Relaxed structures from a DFT study of AlH(N(CH3)2) adsorbed on Mo(110)

They can include metastable forms and reference structures, such as a clean host or a free molecule. Learned potentials proposed many of the starting structures, and made any amorphous part.

A slab (AlC2H7Mo64N), relaxed in rev-vdW-DF2 with the first 32 atoms held:
75
Lattice="10.9074 0 0 -3.6358 10.2836 0 0 0 25" pbc="T T F"
Mo 0 0 6
Mo 2.727 0 6
Mo 5.454 0 6
Mo 8.181 0 6
Mo -0.909 2.571 6
Mo 1.818 2.571 6
Mo 4.545 2.571 6
Mo 7.272 2.571 6
Mo -1.818 5.142 6
Mo 0.909 5.142 6
Mo 3.636 5.142 6
Mo 6.363 5.142 6
Mo -2.727 7.713 6
Mo 0 7.713 6
Mo 2.727 7.713 6
Mo 5.454 7.713 6
Mo 0.909 1.285 8.226
Mo 3.636 1.285 8.226
Mo 6.363 1.285 8.226
Mo 9.089 1.285 8.226
Mo 0 3.856 8.226
Mo 2.727 3.856 8.226
Mo 5.454 3.856 8.226
Mo 8.181 3.856 8.226
Mo -0.909 6.427 8.226
Mo 1.818 6.427 8.226
Mo 4.545 6.427 8.226
Mo 7.272 6.427 8.226
Mo -1.818 8.998 8.226
Mo 0.909 8.998 8.226
Mo 3.636 8.998 8.226
Mo 6.363 8.998 8.226
Mo 9.08 5.128 10.446
Mo 5.461 0.01 10.452
Mo -0.901 2.567 10.468
Mo 1.819 2.568 10.451
Mo 4.544 2.575 10.464
Mo 7.273 2.572 10.47
Mo 0.907 5.145 10.469
Mo 3.631 5.147 10.458
Mo 6.36 5.144 10.465
Mo -0.005 7.718 10.463
Mo 2.714 7.722 10.473
Mo 5.45 7.71 10.452
Mo 8.171 7.7 10.456
Mo -3.631 10.281 10.456
Mo -0.897 10.278 10.468
Mo 4.548 10.279 10.465
Mo 0.908 1.277 12.621
Mo 3.627 1.309 12.594
Mo 6.39 1.307 12.589
Mo 9.092 1.287 12.607
Mo 0.012 3.808 12.596
Mo 2.729 3.838 12.605
Mo 5.45 3.854 12.606
Mo 8.17 3.859 12.598
Mo -0.913 6.407 12.643
Mo 1.829 6.38 12.619
Mo 4.526 6.418 12.6
Mo 7.255 6.429 12.598
Mo -1.878 9.027 12.618
Mo 3.664 9.001 12.597
Mo 6.35 8.996 12.606
Mo 0.957 9.055 12.684
H 0.326 6.218 14.06
Al -0.547 7.952 14.675
N 1.035 8.91 15.075
H 2.33 7.227 15.271
H 3.587 0.439 15.365
H 3.135 8.812 15.429
H 5.36 0.587 15.537
C 2.209 8.247 15.665
C 0.857 10.218 15.739
H 2.117 8.195 16.766
H 0.763 10.091 16.835

A slab (AlC2H7Mo64N), relaxed in rev-vdW-DF2 with the first 32 atoms held:
75
Lattice="10.9074 0 0 -3.6358 10.2836 0 0 0 25" pbc="T T F"
Mo 0 0 6
Mo 2.727 0 6
Mo 5.454 0 6
Mo 8.181 0 6
Mo -0.909 2.571 6
Mo 1.818 2.571 6
Mo 4.545 2.571 6
Mo 7.272 2.571 6
Mo -1.818 5.142 6
Mo 0.909 5.142 6
Mo 3.636 5.142 6
Mo 6.363 5.142 6
Mo -2.727 7.713 6
Mo 0 7.713 6
Mo 2.727 7.713 6
Mo 5.454 7.713 6
Mo 0.909 1.285 8.226
Mo 3.636 1.285 8.226
Mo 6.363 1.285 8.226
Mo 9.089 1.285 8.226
Mo 0 3.856 8.226
Mo 2.727 3.856 8.226
Mo 5.454 3.856 8.226
Mo 8.181 3.856 8.226
Mo -0.909 6.427 8.226
Mo 1.818 6.427 8.226
Mo 4.545 6.427 8.226
Mo 7.272 6.427 8.226
Mo -1.818 8.998 8.226
Mo 0.909 8.998 8.226
Mo 3.636 8.998 8.226
Mo 6.363 8.998 8.226
Mo 0.928 5.16 10.433
Mo 4.538 10.262 10.439
Mo -0.003 0.006 10.46
Mo 2.717 0.01 10.47
Mo 5.447 0.002 10.471
Mo 1.82 2.569 10.464
Mo 4.545 2.573 10.455
Mo 7.28 2.567 10.476
Mo 9.992 2.583 10.457
Mo -1.813 5.144 10.47
Mo 3.639 5.14 10.459
Mo 6.378 5.132 10.468
Mo -2.728 7.716 10.457
Mo -0.003 7.714 10.469
Mo 2.733 7.716 10.467
Mo 5.457 7.708 10.458
Mo 9.073 1.206 12.616
Mo 3.625 1.292 12.61
Mo 6.329 1.282 12.589
Mo 2.75 3.846 12.605
Mo 0.046 3.897 12.577
Mo 5.438 3.854 12.607
Mo -0.905 6.434 12.602
Mo 1.813 6.425 12.598
Mo 4.537 6.425 12.601
Mo 7.263 6.455 12.605
Mo -1.829 9.018 12.6
Mo 0.913 8.99 12.606
Mo 3.627 8.977 12.59
Mo 6.372 8.961 12.601
Mo 0.918 1.298 12.658
Mo 8.118 3.928 12.728
H 8.719 1.286 14.422
Al 9.772 2.734 14.589
N 8.277 3.829 15.085
H -1.421 5.562 15.324
H 6.897 2.229 15.353
H 7.731 5.84 15.549
H 6.206 3.862 15.58
C 7.102 3.234 15.747
C 8.559 5.127 15.727
H 7.266 3.159 16.839
H 8.673 5.001 16.821

A slab (AlC2H7Mo64N), relaxed in rev-vdW-DF2 with the first 32 atoms held:
75
Lattice="10.9074 0 0 -3.6358 10.2836 0 0 0 25" pbc="T T F"
Mo 0 0 6
Mo 2.727 0 6
Mo 5.454 0 6
Mo 8.181 0 6
Mo -0.909 2.571 6
Mo 1.818 2.571 6
Mo 4.545 2.571 6
Mo 7.272 2.571 6
Mo -1.818 5.142 6
Mo 0.909 5.142 6
Mo 3.636 5.142 6
Mo 6.363 5.142 6
Mo -2.727 7.713 6
Mo 0 7.713 6
Mo 2.727 7.713 6
Mo 5.454 7.713 6
Mo 0.909 1.285 8.226
Mo 3.636 1.285 8.226
Mo 6.363 1.285 8.226
Mo 9.089 1.285 8.226
Mo 0 3.856 8.226
Mo 2.727 3.856 8.226
Mo 5.454 3.856 8.226
Mo 8.181 3.856 8.226
Mo -0.909 6.427 8.226
Mo 1.818 6.427 8.226
Mo 4.545 6.427 8.226
Mo 7.272 6.427 8.226
Mo -1.818 8.998 8.226
Mo 0.909 8.998 8.226
Mo 3.636 8.998 8.226
Mo 6.363 8.998 8.226
Mo 8.191 0.013 10.446
Mo 1.819 2.567 10.464
Mo 4.544 2.574 10.451
Mo 7.264 2.575 10.468
Mo 9.997 2.569 10.47
Mo 0.902 5.132 10.452
Mo 3.623 5.147 10.468
Mo 6.358 5.144 10.456
Mo 9.087 5.146 10.465
Mo -2.723 7.715 10.452
Mo 0.013 7.703 10.473
Mo 2.732 7.708 10.463
Mo 5.464 7.725 10.456
Mo -3.633 10.282 10.466
Mo -0.904 10.278 10.459
Mo 1.82 10.281 10.47
Mo 0.912 1.287 12.606
Mo 3.634 1.304 12.606
Mo 6.351 1.334 12.596
Mo 9.1 1.283 12.598
Mo -0.028 3.835 12.588
Mo 2.736 3.832 12.594
Mo 5.454 3.865 12.62
Mo 8.178 3.855 12.607
Mo -0.937 6.424 12.598
Mo 4.605 6.399 12.618
Mo 7.285 6.429 12.606
Mo -1.799 9.007 12.6
Mo 0.898 9.044 12.62
Mo 3.639 9.018 12.644
Mo 6.379 8.996 12.598
Mo 1.77 6.37 12.683
H 2.399 9.204 14.063
Al 3.272 7.472 14.675
N 1.697 6.503 15.073
H 0.389 8.176 15.279
H 2.794 4.697 15.354
H -0.404 6.584 15.428
H 1.022 4.535 15.527
C 1.885 5.193 15.731
C 0.518 7.154 15.667
H 1.979 5.316 16.827
H 0.609 7.199 16.769

A slab (AlC2H7Mo64N), relaxed in rev-vdW-DF2 with the first 32 atoms held:
75
Lattice="10.9074 0 0 -3.6358 10.2836 0 0 0 25" pbc="T T F"
Mo 0 0 6
Mo 2.727 0 6
Mo 5.454 0 6
Mo 8.181 0 6
Mo -0.909 2.571 6
Mo 1.818 2.571 6
Mo 4.545 2.571 6
Mo 7.272 2.571 6
Mo -1.818 5.142 6
Mo 0.909 5.142 6
Mo 3.636 5.142 6
Mo 6.363 5.142 6
Mo -2.727 7.713 6
Mo 0 7.713 6
Mo 2.727 7.713 6
Mo 5.454 7.713 6
Mo 0.909 1.285 8.226
Mo 3.636 1.285 8.226
Mo 6.363 1.285 8.226
Mo 9.089 1.285 8.226
Mo 0 3.856 8.226
Mo 2.727 3.856 8.226
Mo 5.454 3.856 8.226
Mo 8.181 3.856 8.226
Mo -0.909 6.427 8.226
Mo 1.818 6.427 8.226
Mo 4.545 6.427 8.226
Mo 7.272 6.427 8.226
Mo -1.818 8.998 8.226
Mo 0.909 8.998 8.226
Mo 3.636 8.998 8.226
Mo 6.363 8.998 8.226
Mo 0.015 0.012 10.444
Mo 3.63 5.124 10.445
Mo 8.188 0.011 10.452
Mo 1.819 2.571 10.461
Mo 4.548 2.568 10.459
Mo 7.267 2.572 10.465
Mo 9.995 2.571 10.471
Mo 0.907 5.144 10.471
Mo 6.364 5.142 10.459
Mo 9.085 5.145 10.474
Mo -2.727 7.711 10.459
Mo -0.003 7.716 10.464
Mo 2.719 7.702 10.452
Mo 5.446 7.718 10.457
Mo -0.905 10.282 10.459
Mo 1.826 10.278 10.476
Mo 0.902 1.28 12.592
Mo 3.625 1.293 12.602
Mo 6.35 1.311 12.613
Mo 9.078 1.291 12.602
Mo 0.009 3.85 12.614
Mo 5.465 3.847 12.614
Mo 2.729 3.864 12.593
Mo 8.177 3.871 12.605
Mo -0.925 6.426 12.605
Mo 1.807 6.436 12.601
Mo 4.549 6.385 12.574
Mo 7.251 6.441 12.645
Mo -1.806 8.989 12.615
Mo 0.88 9.001 12.613
Mo 6.403 9.005 12.576
Mo 3.594 9.026 12.695
H 3.465 9.109 14.519
Al 4.98 8.056 14.696
H 6.968 6.64 16.158
N 5.225 7.796 16.45
C 6.331 7.015 16.976
H 3.525 8.892 17.049
C 4.35 8.311 17.486
H 5.968 6.141 17.551
H 6.966 7.62 17.651
H 3.91 7.489 18.084
H 4.9 8.969 18.186
